Relaxed structures from a DFT study of a free-standing 1.26 nm diameter [100] nanowire of Mo (Im-3m); 25 atoms per repeat

They can include metastable forms, forms that only their symmetry keeps from distorting, and reference structures, such as a clean host or a free molecule. Many lattices were held, and may come from another functional.

A wire (25 Mo atoms), relaxed in PBEsol:
25
Lattice="3.1541 0 0 0 23.6 0 0 -11.8 20.4382" pbc="T F F"
Mo 1.577 3.692 5.885
Mo 0 5.9 5.921
Mo 1.577 8.108 5.885
Mo 0 1.701 6.019
Mo 0 10.099 6.019
Mo 1.577 1.566 8.012
Mo 0 3.705 8.024
Mo 1.577 5.9 8.02
Mo 0 8.095 8.024
Mo 1.577 10.234 8.012
Mo 0 1.601 10.219
Mo 1.577 3.701 10.219
Mo 0 5.9 10.219
Mo 1.577 8.099 10.219
Mo 0 10.199 10.219
Mo 1.577 1.566 12.427
Mo 0 3.705 12.414
Mo 1.577 5.9 12.419
Mo 0 8.095 12.414
Mo 1.577 10.234 12.427
Mo 0 1.701 14.419
Mo 0 10.099 14.419
Mo 0 5.9 14.517
Mo 1.577 3.692 14.553
Mo 1.577 8.108 14.553

A wire (25 Mo atoms), relaxed in r2SCAN:
25
Lattice="3.1541 0 0 0 23.6 0 0 -11.8 20.4382" pbc="T F F"
Mo 1.577 3.659 5.843
Mo 1.577 8.141 5.843
Mo 0 5.9 5.878
Mo 0 1.652 5.971
Mo 0 10.148 5.971
Mo 1.577 1.524 7.979
Mo 0 3.685 8.004
Mo 1.577 5.9 7.994
Mo 0 8.115 8.004
Mo 1.577 10.276 7.979
Mo 0 1.56 10.219
Mo 1.577 3.676 10.219
Mo 0 5.9 10.219
Mo 1.577 8.124 10.219
Mo 0 10.24 10.219
Mo 0 3.685 12.434
Mo 1.577 5.9 12.444
Mo 0 8.115 12.434
Mo 1.577 1.523 12.459
Mo 1.577 10.276 12.459
Mo 0 1.652 14.467
Mo 0 10.148 14.467
Mo 1.577 3.659 14.595
Mo 0 5.9 14.56
Mo 1.577 8.141 14.595
